Relaxed point defects in ZrGeTe4 (Cmc21)

Each is one defect in a periodic cell, named by the atoms that it adds and removes. Nearby atoms may have rearranged, and its site needn't be the most stable one. Unless it was free, the lattice is the bulk crystal's, which may come from another functional.

One Zr vacancy (Ge8Te32Zr7, charge -2, atomic moments summing to 1.2 μB), relaxed in r2SCAN+rVV10:
47
Lattice="6.0108 8.0971 0 4.0072 0 11.0777 10.0181 -8.0971 0" pbc="T T T"
Ge 10.055 -3.97 2.029
Te 5.967 1.627 2.047
Te 9.972 1.601 2.04
Ge 6.055 -3.714 2.113
Ge 14.01 -3.667 2.113
Te 13.976 1.641 2.057
Te 2.036 1.671 2.074
Ge 8.021 4.385 2.106
Te 4.032 -1.98 2.517
Te 8.07 -2.037 2.544
Te 6.05 6.154 2.511
Te 11.99 -1.998 2.552
Te 10.041 -4.514 4.743
Te 14.063 -4.496 4.674
Te 8.026 3.597 4.687
Te 12.029 3.592 4.697
Te 6.037 -0.338 5.194
Te 9.995 -0.335 5.214
Te 14.019 -0.304 5.175
Te 8.076 7.788 5.186
Zr 16.054 -2.467 5.54
Zr 8.048 -2.501 5.567
Zr 12.042 -2.505 5.557
Zr 10.034 5.61 5.551
Te 6.036 -1.614 7.622
Te 14.073 -1.62 7.603
Te 7.98 6.458 7.616
Ge 12.092 -4.413 7.732
Te 10.142 -1.67 7.659
Ge 5.999 3.728 7.71
Ge 10.032 3.711 7.67
Ge 14.057 3.694 7.679
Te 14.073 -6.198 8.042
Te 12.028 1.935 8.028
Te 8.017 1.974 8.034
Te 16.053 1.944 8.06
Te 11.786 -3.438 10.17
Te 16.112 -3.423 10.17
Te 10.025 4.513 10.242
Te 13.94 4.479 10.258
Te 9.923 0.297 10.732
Te 14.002 0.278 10.724
Te 5.864 0.531 10.713
Te 17.99 0.341 10.764
Zr 7.974 2.54 11.064
Zr 11.988 2.451 11.06
Zr 16.024 2.485 11.07

One Zr vacancy (Ge8Te32Zr7, charge -4), loosely relaxed in r2SCAN+rVV10:
47
Lattice="6.0108 8.0971 0 4.0072 0 11.0777 10.0181 -8.0971 0" pbc="T T T"
Zr 12.014 2.448 0.021
Zr 3.934 2.522 0.011
Ge 10.101 -4.096 2.005
Te 5.962 1.624 2.044
Ge 6.059 -3.739 2.112
Ge 14.013 -3.632 2.086
Te 9.936 1.62 2.053
Ge 8.007 4.411 2.093
Te 13.941 1.61 2.213
Te 2.051 1.657 2.217
Te 8.058 -2.076 2.536
Te 4.034 -1.983 2.527
Te 11.981 -2.008 2.514
Te 6.052 6.193 2.504
Te 14.076 -4.437 4.633
Te 8.015 3.623 4.68
Te 12.021 3.607 4.709
Te 10.049 -4.507 4.761
Te 13.994 -0.274 5.126
Te 6.06 -0.36 5.192
Te 9.975 -0.323 5.219
Te 8.085 7.81 5.187
Zr 16.047 -2.431 5.541
Zr 8.073 -2.506 5.575
Zr 12.035 -2.469 5.552
Zr 10.025 5.616 5.559
Te 6.048 -1.63 7.636
Te 14.068 -1.628 7.602
Te 7.982 6.423 7.635
Ge 12.095 -4.448 7.651
Te 10.181 -1.709 7.711
Ge 5.971 3.721 7.694
Ge 10.01 3.702 7.663
Ge 14.08 3.677 7.679
Te 14.051 -6.207 7.837
Te 12.026 1.938 8.026
Te 7.997 1.955 8.038
Te 16.053 1.902 8.05
Te 11.749 -3.414 10.098
Te 16.068 -3.489 10.19
Te 10.024 4.499 10.229
Te 13.944 4.457 10.26
Te 9.962 0.332 10.7
Te 14 0.305 10.727
Te 5.921 0.531 10.819
Te 18.091 0.547 10.769
Zr 11.973 2.457 11.072

One Zr vacancy (Ge8Te32Zr7, charge -1, atomic moments summing to 0.6 μB), loosely relaxed in r2SCAN+rVV10:
47
Lattice="6.0108 8.0971 0 4.0072 0 11.0777 10.0181 -8.0971 0" pbc="T T T"
Zr 11.979 2.449 0.001
Te 11.968 -6.32 1.936
Te 5.922 1.617 2.037
Ge 10.019 -3.976 2.127
Ge 6.024 -3.745 2.13
Ge 14.027 -3.676 2.105
Te 9.946 1.582 2.056
Te 13.973 1.654 2.066
Ge 8.008 4.366 2.11
Te 4.019 -1.987 2.515
Te 11.975 -2.026 2.535
Te 6.045 6.16 2.5
Te 8.055 -2.068 2.556
Te 14.055 -4.518 4.672
Te 8.027 3.589 4.683
Te 12.026 3.572 4.71
Te 10.047 -4.56 4.78
Te 14.007 -0.329 5.131
Te 8.075 7.772 5.126
Te 9.99 -0.352 5.206
Te 6.051 -0.347 5.176
Zr 16.055 -2.471 5.52
Zr 10.033 5.614 5.547
Zr 8.047 -2.518 5.583
Zr 12.042 -2.52 5.556
Te 6.039 -1.598 7.612
Te 14.068 -1.62 7.583
Te 7.965 6.488 7.596
Te 10.138 -1.665 7.658
Ge 6.031 3.726 7.71
Ge 10.052 3.718 7.663
Ge 14.054 3.692 7.704
Ge 12.06 -4.401 7.788
Te 12.036 1.929 8.037
Te 8.057 1.962 8.007
Te 16.034 1.918 8.076
Te 14.08 -6.141 8.292
Te 16.288 -3.315 10.112
Te 11.739 -3.414 10.209
Te 10.076 4.535 10.229
Te 13.929 4.487 10.274
Te 5.911 0.546 10.633
Te 9.936 0.287 10.716
Te 13.989 0.252 10.737
Te 18.032 0.409 10.74
Zr 8.011 2.545 11.025
Zr 11.982 2.422 11.069

One Zr vacancy (Ge8Te32Zr7, charge -3, atomic moments summing to 0.6 μB), relaxed in r2SCAN+rVV10:
47
Lattice="6.0108 8.0971 0 4.0072 0 11.0777 10.0181 -8.0971 0" pbc="T T T"
Zr 3.932 2.505 0.024
Ge 10.121 -4.055 1.999
Te 5.972 1.621 2.047
Te 9.987 1.635 2.034
Te 14.001 1.651 2.011
Ge 6.072 -3.702 2.095
Ge 14.02 -3.678 2.123
Ge 8.021 4.398 2.104
Te 12.039 -6.431 2.206
Te 4.035 -1.98 2.521
Te 8.079 -2.043 2.534
Te 11.998 -2.015 2.541
Te 6.045 6.16 2.521
Te 10.031 -4.493 4.741
Te 14.066 -4.482 4.684
Te 8.021 3.596 4.69
Te 12.028 3.599 4.683
Te 6.035 -0.338 5.198
Te 9.986 -0.331 5.213
Te 14.023 -0.305 5.173
Te 8.079 7.792 5.183
Zr 8.046 -2.487 5.559
Zr 12.037 -2.491 5.555
Zr 16.055 -2.47 5.558
Zr 10.032 5.607 5.554
Te 6.028 -1.612 7.635
Te 14.069 -1.612 7.61
Te 7.993 6.423 7.621
Ge 12.075 -4.422 7.668
Te 10.158 -1.679 7.678
Ge 10.006 3.697 7.673
Ge 14.044 3.703 7.664
Ge 5.95 3.718 7.763
Te 13.987 -6.214 7.974
Te 12.019 1.939 8.023
Te 16.033 1.956 8.035
Te 7.974 1.965 8.056
Te 11.775 -3.41 10.111
Te 16.044 -3.483 10.24
Te 9.998 4.494 10.243
Te 13.942 4.476 10.248
Te 9.98 0.327 10.707
Te 14.041 0.307 10.72
Te 18.068 0.453 10.652
Te 5.948 0.474 10.836
Zr 11.989 2.459 11.067
Zr 16.041 2.502 11.058

One Ge vacancy (Ge7Te32Zr8, charge +2), relaxed in r2SCAN+rVV10:
47
Lattice="6.0108 8.0971 0 4.0072 0 11.0777 10.0181 -8.0971 0" pbc="T T T"
Zr 3.955 2.41 0.012
Zr 7.989 2.445 0.012
Te 11.867 -6.532 1.992
Te 13.934 1.459 1.965
Te 5.947 1.593 2.087
Te 9.96 1.59 2.056
Ge 6.049 -3.831 2.162
Ge 13.984 -3.789 2.169
Ge 8.018 4.325 2.156
Te 8.115 -2.059 2.649
Te 4.08 -2.035 2.569
Te 5.992 6.072 2.579
Te 11.992 -1.977 2.692
Te 10.073 -3.835 3.766
Te 8.033 3.571 4.733
Te 13.858 -4.472 4.76
Te 12.228 3.597 4.758
Te 5.989 -0.259 5.229
Te 14.131 -0.226 5.235
Te 8.047 7.763 5.167
Te 10.041 -0.141 5.296
Zr 16.056 -2.489 5.586
Zr 8.003 -2.304 5.639
Zr 10.062 5.597 5.577
Zr 12.127 -2.261 5.651
Te 8.067 6.481 7.596
Ge 12.073 -4.321 7.69
Te 5.993 -1.562 7.66
Te 10.069 -1.536 7.664
Te 14.163 -1.505 7.677
Ge 6.014 3.682 7.717
Ge 10.031 3.701 7.707
Ge 14.034 3.792 7.688
Te 16.043 2.041 7.926
Te 14.004 -6.176 7.955
Te 8.024 1.947 8.054
Te 12.059 1.994 8.064
Te 12.034 -3.661 10.316
Te 15.913 -3.691 10.313
Te 9.948 4.464 10.285
Te 14.004 4.494 10.288
Te 17.96 0.148 10.606
Te 6.018 0.174 10.693
Te 14.002 0.257 10.716
Te 10.013 0.247 10.757
Zr 13.953 -5.827 10.917
Zr 15.992 2.409 11.02

One Ge vacancy (Ge7Te32Zr8, charge -2), loosely relaxed in r2SCAN+rVV10:
47
Lattice="6.0108 8.0971 0 4.0072 0 11.0777 10.0181 -8.0971 0" pbc="T T T"
Zr 7.983 2.454 0.016
Zr 12.026 2.468 0.063
Te 11.887 -6.311 2.009
Te 5.902 1.739 2.027
Te 14.184 1.854 2.005
Ge 13.992 -3.612 2.109
Te 9.985 1.594 2.099
Ge 8.021 4.353 2.121
Ge 6.04 -3.696 2.185
Te 3.994 -2.009 2.516
Te 6.077 6.123 2.492
Te 12.14 -1.79 2.632
Te 7.915 -1.86 2.666
Te 14.051 -4.508 4.649
Te 10.054 -4.464 4.704
Te 12.03 3.538 4.734
Te 8.031 3.629 4.716
Te 6.235 -0.546 4.873
Te 13.851 -0.507 4.891
Te 8.025 7.812 5.192
Te 10.022 -0.313 5.317
Zr 15.996 -2.465 5.526
Zr 10.098 5.62 5.539
Zr 12 -2.52 5.599
Zr 8.054 -2.547 5.652
Te 14.095 -1.585 7.614
Te 8.044 6.473 7.574
Ge 12.024 -4.427 7.691
Te 5.971 -1.658 7.653
Te 10.052 -1.644 7.704
Ge 5.985 3.723 7.665
Ge 10.056 3.719 7.661
Ge 14.045 3.658 7.727
Te 14.039 -6.204 7.945
Te 7.998 1.968 8.031
Te 12.023 1.922 8.057
Te 16.047 1.91 8.098
Te 15.95 -3.562 10.247
Te 9.999 4.506 10.227
Te 12.031 -3.59 10.287
Te 14.005 4.464 10.287
Te 6.034 0.292 10.757
Te 9.98 0.314 10.75
Te 14 0.288 10.752
Te 17.983 0.298 10.799
Zr 14.019 -5.662 10.882
Zr 7.975 2.523 11.063

One Ge vacancy (Ge7Te32Zr8, charge +1, atomic moments summing to 0.6 μB), loosely relaxed in r2SCAN+rVV10:
47
Lattice="6.0108 8.0971 0 4.0072 0 11.0777 10.0181 -8.0971 0" pbc="T T T"
Te 11.868 -6.49 1.993
Te 5.928 1.648 2.042
Te 13.977 1.575 1.991
Ge 6.051 -3.719 2.146
Te 9.955 1.627 2.066
Ge 7.974 4.365 2.121
Ge 13.944 -3.811 2.179
Te 4.008 -1.989 2.532
Te 5.937 6.107 2.542
Te 7.933 -1.873 2.608
Te 11.68 -2.306 2.743
Te 10.215 -4.139 4.327
Te 8.051 3.602 4.696
Te 12.149 3.591 4.711
Te 14.048 -4.471 4.773
Te 6.064 -0.325 5.144
Te 14.098 -0.253 5.196
Te 8.082 7.799 5.165
Te 10.076 -0.2 5.305
Zr 10.069 5.605 5.539
Zr 16.069 -2.463 5.559
Zr 8.048 -2.4 5.56
Zr 12.122 -2.354 5.693
Te 6.022 -1.587 7.612
Te 8.087 6.493 7.578
Ge 12.082 -4.353 7.717
Te 10.057 -1.567 7.679
Te 14.182 -1.493 7.658
Ge 6.031 3.688 7.681
Ge 10.043 3.698 7.67
Ge 14.053 3.751 7.661
Te 14.029 -6.185 7.964
Te 8.028 1.938 8.024
Te 12.064 1.979 8.047
Te 16.065 2.009 7.994
Te 9.951 4.483 10.245
Te 14.004 4.504 10.25
Te 15.931 -3.656 10.274
Te 12.045 -3.626 10.321
Te 6.026 0.214 10.696
Te 17.963 0.196 10.679
Te 10.008 0.289 10.72
Te 14.009 0.28 10.744
Zr 13.969 -5.778 10.917
Zr 7.966 2.437 11.062
Zr 11.998 2.467 11.074
Zr 15.998 2.454 11.063

One Te vacancy (Ge8Te31Zr8, charge +2), relaxed in r2SCAN+rVV10:
47
Lattice="6.0108 8.0971 0 4.0072 0 11.0777 10.0181 -8.0971 0" pbc="T T T"
Zr 3.99 2.439 0.001
Zr 7.957 2.448 0.011
Zr 12.009 2.453 0.136
Ge 10.036 -3.746 2.128
Ge 14.03 -3.708 2.102
Te 1.974 1.614 2.06
Te 5.955 1.578 2.07
Te 9.934 1.571 2.058
Te 14.012 1.551 2.062
Ge 8.004 4.377 2.117
Ge 6.029 -3.714 2.18
Te 4.027 -1.99 2.521
Te 8.038 -1.981 2.485
Te 12.03 -1.97 2.477
Te 6.027 6.131 2.509
Te 10.052 -4.526 4.717
Te 14.051 -4.469 4.694
Te 8.03 3.587 4.695
Te 12.047 3.599 4.729
Te 6.048 -0.342 5.245
Te 14.036 -0.292 5.233
Te 10.033 -0.244 5.159
Te 8.038 7.819 5.177
Zr 8.096 -2.469 5.486
Zr 16.073 -2.466 5.53
Zr 12.028 -2.445 5.476
Zr 10.005 5.614 5.549
Ge 12.373 -4.162 7.618
Te 10.068 -1.576 7.551
Te 14.094 -1.637 7.643
Te 8.035 6.533 7.604
Te 6.008 -1.664 7.666
Ge 6.092 3.722 7.663
Ge 9.956 3.707 7.671
Ge 13.725 3.963 7.688
Te 14.047 -6.129 8.024
Te 12.023 1.992 8.04
Te 8.011 1.907 8.05
Te 11.903 -3.673 10.175
Te 15.986 -3.604 10.238
Te 9.982 4.493 10.244
Te 14.041 4.445 10.263
Te 5.988 0.273 10.745
Te 9.998 0.271 10.729
Te 14.038 0.328 10.674
Te 17.985 0.329 10.658
Zr 14.032 -5.651 11.071

One Te vacancy (Ge8Te31Zr8, charge -2), relaxed in r2SCAN+rVV10:
47
Lattice="6.0108 8.0971 0 4.0072 0 11.0777 10.0181 -8.0971 0" pbc="T T T"
Zr 3.857 2.457 0.074
Te 13.871 1.545 1.852
Te 9.927 1.614 1.953
Ge 6.097 -3.852 2.066
Ge 13.992 -3.657 2.137
Te 5.909 1.595 2.076
Ge 8.021 4.367 2.098
Te 11.541 -6.011 2.176
Te 8.334 -2.339 2.519
Te 4.108 -2.052 2.5
Te 11.983 -1.938 2.617
Te 6.032 6.17 2.553
Ge 10.382 -3.809 3.723
Te 13.966 -4.389 4.709
Te 12.184 3.544 4.669
Te 8.002 3.65 4.696
Te 14.228 -0.165 4.949
Te 6.106 -0.355 5.098
Te 8.137 7.808 5.132
Te 10.024 -0.139 5.211
Zr 8.097 -2.446 5.495
Zr 10.087 5.579 5.513
Zr 15.987 -2.339 5.607
Zr 12.228 -2.153 5.584
Te 6.088 -1.624 7.545
Ge 12.065 -4.326 7.558
Te 10.072 -1.559 7.56
Ge 14.041 3.705 7.578
Te 8.112 6.543 7.561
Ge 10.001 3.683 7.659
Ge 5.972 3.787 7.717
Te 14.056 -1.841 7.794
Te 14.035 -6.133 7.917
Te 16 1.943 7.86
Te 12.027 1.961 7.99
Te 7.984 1.971 8.086
Te 11.961 -3.661 10.173
Te 9.932 4.474 10.244
Te 13.959 4.496 10.163
Te 15.879 -3.632 10.315
Te 17.94 0.165 10.541
Te 13.966 0.27 10.517
Te 9.956 0.315 10.718
Te 5.993 0.286 10.784
Zr 13.897 -5.758 10.904
Zr 15.942 2.388 10.921
Zr 11.984 2.453 11.037

One Te vacancy (Ge8Te31Zr8, charge -4), relaxed in r2SCAN+rVV10:
47
Lattice="6.0108 8.0971 0 4.0072 0 11.0777 10.0181 -8.0971 0" pbc="T T T"
Zr 3.982 2.428 0.008
Zr 12.013 2.442 0.001
Zr 8.01 2.467 0.014
Te 5.986 1.68 2.03
Te 14.018 1.74 2.007
Ge 10.026 -3.745 2.074
Te 1.935 1.587 2.05
Te 9.98 1.591 2.073
Ge 8.019 4.394 2.143
Ge 6.011 -3.711 2.167
Ge 14.004 -3.698 2.165
Te 8.055 -1.95 2.574
Te 4.028 -1.939 2.571
Te 11.98 -1.942 2.551
Te 6.006 6.154 2.583
Te 14.1 -4.556 4.721
Te 10.025 -4.423 4.693
Te 11.946 3.527 4.73
Te 13.973 -0.35 4.835
Te 8.02 3.734 4.766
Te 6.123 -0.329 4.925
Te 8.018 7.881 5.272
Zr 12.177 -2.485 5.541
Zr 7.865 -2.5 5.563
Zr 15.939 -2.364 5.628
Zr 10.112 5.731 5.612
Te 10.026 -1.397 7.102
Ge 12.035 -4.36 7.677
Ge 6.008 3.73 7.699
Ge 10.058 3.713 7.688
Ge 14.048 3.732 7.7
Te 8.024 6.531 7.651
Te 5.979 -1.962 7.786
Te 13.994 -1.945 7.786
Te 14.043 -6.139 8.019
Te 12.047 1.946 8.044
Te 16.025 1.914 8.043
Te 8.012 1.897 8.055
Te 12 -3.632 10.252
Te 16.011 -3.618 10.274
Te 9.996 4.468 10.285
Te 14.031 4.497 10.282
Te 6.043 0.307 10.568
Te 10.03 0.283 10.722
Te 14.028 0.292 10.677
Te 18.023 0.252 10.744
Zr 14.011 -5.662 11.053

One Te vacancy (Ge8Te31Zr8, charge +1, atomic moments summing to 0.5 μB), loosely relaxed in r2SCAN+rVV10:
47
Lattice="6.0108 8.0971 0 4.0072 0 11.0777 10.0181 -8.0971 0" pbc="T T T"
Zr 3.981 2.443 0.003
Zr 7.964 2.445 0.011
Zr 12.005 2.466 0.102
Te 14.008 1.508 2.037
Te 9.944 1.556 2.049
Ge 14.027 -3.709 2.11
Te 1.973 1.595 2.06
Te 5.951 1.584 2.069
Ge 8.006 4.363 2.122
Ge 10.034 -3.768 2.157
Ge 6.032 -3.734 2.182
Te 4.026 -2.005 2.525
Te 8.042 -1.999 2.508
Te 12.022 -1.974 2.486
Te 6.03 6.127 2.506
Te 14.043 -4.466 4.701
Te 8.026 3.604 4.707
Te 12.055 3.586 4.736
Te 10.051 -4.504 4.759
Te 6.022 -0.305 5.187
Te 14.049 -0.253 5.172
Te 10.029 -0.237 5.171
Te 8.045 7.825 5.167
Zr 8.062 -2.452 5.519
Zr 12.042 -2.422 5.497
Zr 16.059 -2.444 5.533
Zr 10.034 5.624 5.553
Te 6.069 -1.703 7.62
Te 10.063 -1.556 7.567
Te 14.05 -1.649 7.597
Te 8.045 6.538 7.591
Ge 12.288 -4.191 7.668
Ge 6.073 3.735 7.665
Ge 9.981 3.709 7.675
Ge 13.839 3.873 7.719
Te 14.034 -6.12 8.02
Te 12.034 1.98 8.042
Te 8.007 1.923 8.053
Te 11.928 -3.629 10.224
Te 15.985 -3.607 10.249
Te 9.982 4.485 10.254
Te 14.026 4.467 10.284
Te 14.049 0.336 10.646
Te 17.96 0.355 10.588
Te 5.978 0.263 10.736
Te 9.998 0.272 10.727
Zr 14.021 -5.652 11.074

One Te vacancy (Ge8Te31Zr8, charge -3, atomic moments summing to 0.6 μB), relaxed in r2SCAN+rVV10:
47
Lattice="6.0108 8.0971 0 4.0072 0 11.0777 10.0181 -8.0971 0" pbc="T T T"
Zr 7.992 2.468 0.012
Zr 12.012 2.457 0.009
Te 1.945 1.586 2.046
Te 5.978 1.639 2.014
Te 14.012 1.642 2.032
Ge 10.015 -3.732 2.082
Te 9.993 1.592 2.084
Ge 8.026 4.391 2.142
Ge 6.019 -3.7 2.168
Ge 14.016 -3.7 2.16
Te 11.984 -1.95 2.55
Te 4.03 -1.938 2.569
Te 8.056 -1.934 2.571
Te 6.021 6.139 2.574
Te 14.104 -4.56 4.715
Te 9.996 -4.442 4.68
Te 11.951 3.532 4.723
Te 8.041 3.712 4.755
Te 6.11 -0.305 4.942
Te 13.942 -0.315 5.041
Te 8.008 7.875 5.259
Zr 12.14 -2.535 5.529
Zr 7.854 -2.488 5.557
Zr 15.995 -2.407 5.606
Zr 10.12 5.732 5.605
Te 10.031 -1.415 7.104
Te 8.04 6.515 7.637
Ge 12.021 -4.384 7.678
Te 14.023 -1.814 7.7
Ge 6.028 3.713 7.686
Ge 10.06 3.717 7.681
Ge 14.04 3.749 7.699
Te 5.992 -1.951 7.78
Te 14.052 -6.146 8.022
Te 8 1.905 8.04
Te 16.034 1.934 8.046
Te 12.048 1.954 8.041
Te 11.993 -3.623 10.248
Te 16.007 -3.606 10.264
Te 9.992 4.474 10.276
Te 14.022 4.496 10.287
Te 6.031 0.304 10.597
Te 10.01 0.281 10.689
Te 14.012 0.282 10.735
Te 18.015 0.285 10.709
Zr 14.026 -5.653 11.059
Zr 7.992 2.436 11.075

One interstitial Zr atom (Ge8Te32Zr9, charge +2), relaxed in r2SCAN+rVV10:
49
Lattice="6.0108 8.0971 0 4.0072 0 11.0777 10.0181 -8.0971 0" pbc="T T T"
Zr 3.993 2.439 0.049
Te 9.994 1.664 1.868
Ge 6.006 -3.714 1.955
Te 5.989 1.546 2.044
Te 13.972 1.587 2.014
Ge 8.054 4.398 2.026
Ge 10.024 -3.739 2.054
Te 1.961 1.548 2.056
Ge 4.004 4.324 2.164
Te 8.007 -1.998 2.44
Te 4.027 -1.966 2.481
Te 12.066 -2.011 2.455
Te 6.028 6.089 2.569
Te 10.017 -4.477 4.644
Te 12.068 3.665 4.641
Te 14.038 -4.506 4.737
Te 7.992 3.629 4.663
Te 10.071 -0.327 4.755
Te 6.025 -0.252 5.194
Te 14.021 -0.278 5.179
Te 8.02 7.817 5.175
Zr 12.001 -2.462 5.536
Zr 8.109 -2.397 5.502
Zr 10.038 5.712 5.507
Zr 15.984 -2.45 5.579
Zr 10.056 2.106 5.98
Ge 12.043 -4.418 7.636
Ge 8.259 -4.294 7.629
Te 6.111 -1.599 7.594
Te 13.995 -1.565 7.603
Te 8.001 6.494 7.593
Te 10.009 -1.975 7.668
Ge 5.934 3.704 7.665
Ge 10.053 4.087 7.882
Te 14.06 -6.198 8.025
Te 16.086 1.918 7.953
Te 8.033 2.018 8.049
Te 11.986 2.009 8.029
Te 12.019 -3.657 10.221
Te 16.016 -3.644 10.238
Te 13.966 4.452 10.208
Te 9.962 4.586 10.404
Te 13.983 0.253 10.59
Te 18.013 0.231 10.712
Te 6.026 0.262 10.704
Te 9.995 0.276 10.681
Zr 11.982 2.436 11.039
Zr 16.02 2.422 10.965
Zr 14.012 -5.697 11.055

One interstitial Zr atom (Ge8Te32Zr9, charge +4), loosely relaxed in r2SCAN+rVV10:
49
Lattice="6.0108 8.0971 0 4.0072 0 11.0777 10.0181 -8.0971 0" pbc="T T T"
Zr 3.978 2.511 0.005
Zr 8.043 5.864 0.439
Te 11.933 -6.439 1.985
Te 10.043 1.554 2.04
Ge 6.113 -3.753 2.094
Ge 13.939 -3.691 2.123
Ge 10.008 -3.639 2.106
Te 5.903 1.606 2.074
Te 14.028 1.637 2.058
Ge 8.047 3.914 2.353
Te 4.005 -2.066 2.539
Te 8.007 -1.917 2.515
Te 12.026 -1.9 2.52
Te 6.075 6.043 2.544
Te 10.054 -4.458 4.686
Te 14.051 -4.439 4.683
Te 12.021 3.645 4.69
Te 8.024 3.516 4.888
Te 14.067 -0.255 5.183
Te 6.006 -0.242 5.206
Te 10.028 -0.229 5.209
Te 8.04 7.822 5.225
Zr 8.054 -2.428 5.518
Zr 12.033 -2.413 5.547
Zr 16.057 -2.445 5.596
Zr 10.031 5.65 5.581
Ge 14.066 3.611 7.476
Ge 12.023 -4.347 7.647
Te 6.064 -1.609 7.578
Te 10.038 -1.567 7.598
Te 14.055 -1.552 7.599
Ge 10.092 3.66 7.569
Te 8.057 6.519 7.627
Ge 6.004 3.744 7.685
Te 14.016 -6.099 8.001
Te 12.04 1.907 8.002
Te 16.068 1.946 8.019
Te 8.038 1.987 8.06
Te 15.998 -3.571 10.25
Te 11.917 -3.546 10.238
Te 14.037 4.42 10.175
Te 9.965 4.471 10.208
Te 5.953 0.447 10.523
Te 9.968 0.283 10.718
Te 14.019 0.251 10.668
Te 18.052 0.282 10.726
Zr 13.921 -5.531 11.025
Zr 12.016 2.335 11.033
Zr 16.066 2.4 11.06

One interstitial Zr atom (Ge8Te32Zr9, charge -2), loosely relaxed in r2SCAN+rVV10:
49
Lattice="6.0108 8.0971 0 4.0072 0 11.0777 10.0181 -8.0971 0" pbc="T T T"
Zr 4.061 2.358 0.019
Zr 7.962 2.367 0.009
Zr 12.005 2.424 0.012
Te 1.936 1.632 1.982
Ge 10 -3.756 2.111
Ge 6.06 -3.7 2.146
Te 10.007 1.563 2.092
Te 13.989 1.562 2.063
Te 6.092 1.878 2.147
Ge 4.006 4.374 2.081
Ge 7.953 4.372 2.163
Te 8.046 -1.961 2.544
Te 4.029 -1.898 2.516
Te 11.989 -2.005 2.566
Te 5.993 6.122 2.591
Zr 4.069 0.765 3.745
Te 9.98 -4.553 4.689
Te 14.014 -4.485 4.719
Te 11.952 3.673 4.725
Te 8.077 3.702 4.766
Te 6.175 -0.258 5.157
Te 13.99 -0.349 5.244
Te 7.918 7.891 5.151
Te 10.041 -0.315 5.318
Zr 8.014 -2.51 5.587
Zr 11.954 -2.52 5.589
Zr 16.09 -2.445 5.649
Zr 10.013 5.809 5.678
Ge 12.008 -4.502 7.637
Te 9.977 -1.855 7.63
Te 14 -1.694 7.638
Ge 14.029 3.616 7.656
Ge 6.055 3.666 7.677
Ge 10.065 3.74 7.728
Te 5.998 -1.952 7.797
Te 8.005 6.124 7.854
Te 14.007 -6.223 8.024
Te 8.029 1.909 8.069
Te 12.057 1.89 8.063
Te 16.042 1.854 8.057
Te 11.992 -3.654 10.222
Te 16.022 -3.682 10.264
Te 10.028 0.336 10.315
Te 14.001 4.395 10.259
Te 10.02 4.464 10.314
Te 6.047 0.303 10.486
Te 18.032 0.251 10.691
Te 14.029 0.24 10.762
Zr 14.009 -5.695 11.033

One interstitial Zr atom (Ge8Te32Zr9, charge -4), loosely relaxed in r2SCAN+rVV10:
49
Lattice="6.0108 8.0971 0 4.0072 0 11.0777 10.0181 -8.0971 0" pbc="T T T"
Zr 10.014 -5.607 -0.001
Te 13.984 1.671 2.033
Ge 14.011 -3.705 2.119
Ge 5.934 -3.642 2.087
Ge 10.077 -3.616 2.099
Te 1.966 1.6 2.084
Te 5.993 1.93 2.085
Te 10.068 1.985 2.073
Ge 8.015 4.443 2.063
Te 12.049 -1.876 2.522
Te 8.029 -1.83 2.466
Te 4.013 -1.871 2.558
Te 5.965 6.16 2.578
Zr 8.038 0.864 3.677
Te 13.964 -4.475 4.701
Te 9.996 -4.36 4.665
Te 8.038 3.717 4.72
Te 12.099 3.763 4.698
Te 14.062 -0.267 5.139
Te 10.157 -0.162 5.081
Te 5.936 -0.139 5.127
Te 7.993 7.818 5.25
Zr 12.048 -2.375 5.582
Zr 15.927 -2.435 5.598
Zr 8.05 -2.246 5.612
Zr 10.104 5.708 5.615
Ge 12.037 -4.379 7.626
Ge 5.997 3.672 7.626
Ge 14.081 3.783 7.634
Te 8.019 6.457 7.633
Te 10.05 -1.984 7.734
Te 14.013 -1.927 7.673
Ge 10.076 3.708 7.655
Te 6.033 -1.924 7.795
Te 12.048 1.957 8.024
Te 16.063 1.953 8
Te 14.057 -6.181 8.066
Te 8.023 1.908 8.059
Te 12.002 -3.658 10.233
Te 16.034 -3.631 10.226
Te 10.003 4.494 10.239
Te 14.009 4.485 10.243
Te 9.975 0.387 10.276
Te 14.023 0.367 10.293
Te 5.992 0.34 10.656
Te 18.032 0.302 10.732
Zr 15.956 2.434 11.02
Zr 8.063 2.392 11.072
Zr 12.015 2.395 11.063

One interstitial Zr atom (Ge8Te32Zr9, charge +3, atomic moments summing to 0.6 μB), relaxed in r2SCAN+rVV10:
49
Lattice="6.0108 8.0971 0 4.0072 0 11.0777 10.0181 -8.0971 0" pbc="T T T"
Zr 3.988 2.444 0.042
Ge 6.011 -3.706 1.945
Te 9.999 1.586 1.93
Te 1.956 1.55 2.045
Te 5.989 1.553 2.047
Te 13.982 1.583 2.012
Ge 8.059 4.416 2.02
Ge 10.031 -3.747 2.057
Ge 4.011 4.33 2.159
Te 4.037 -1.958 2.473
Te 8.018 -2.006 2.465
Te 12.064 -2.009 2.456
Te 6.03 6.1 2.554
Te 10.024 -4.496 4.646
Te 12.066 3.636 4.624
Te 14.073 -4.534 4.72
Te 7.979 3.642 4.651
Te 10.054 -0.379 4.91
Te 6.046 -0.272 5.186
Te 14.021 -0.284 5.171
Te 8.03 7.825 5.173
Zr 8.069 -2.47 5.504
Zr 12.059 -2.511 5.503
Zr 10.041 5.717 5.495
Zr 15.993 -2.439 5.567
Zr 10.034 2.185 5.981
Ge 8.175 -4.369 7.621
Ge 12.043 -4.433 7.626
Te 10.047 -1.809 7.581
Te 6.107 -1.605 7.597
Te 14.002 -1.587 7.593
Te 8 6.498 7.592
Ge 5.929 3.728 7.667
Ge 10.041 4.126 7.894
Te 14.043 -6.188 8.015
Te 16.071 1.904 7.961
Te 12.009 2.024 8.034
Te 8.027 2.032 8.051
Te 11.992 -3.644 10.211
Te 16.005 -3.634 10.237
Te 13.974 4.46 10.195
Te 9.966 4.592 10.417
Te 13.982 0.254 10.606
Te 18.015 0.23 10.706
Te 6.017 0.266 10.693
Te 9.995 0.285 10.691
Zr 14.004 -5.686 11.045
Zr 16.028 2.407 10.983
Zr 11.997 2.438 11.062
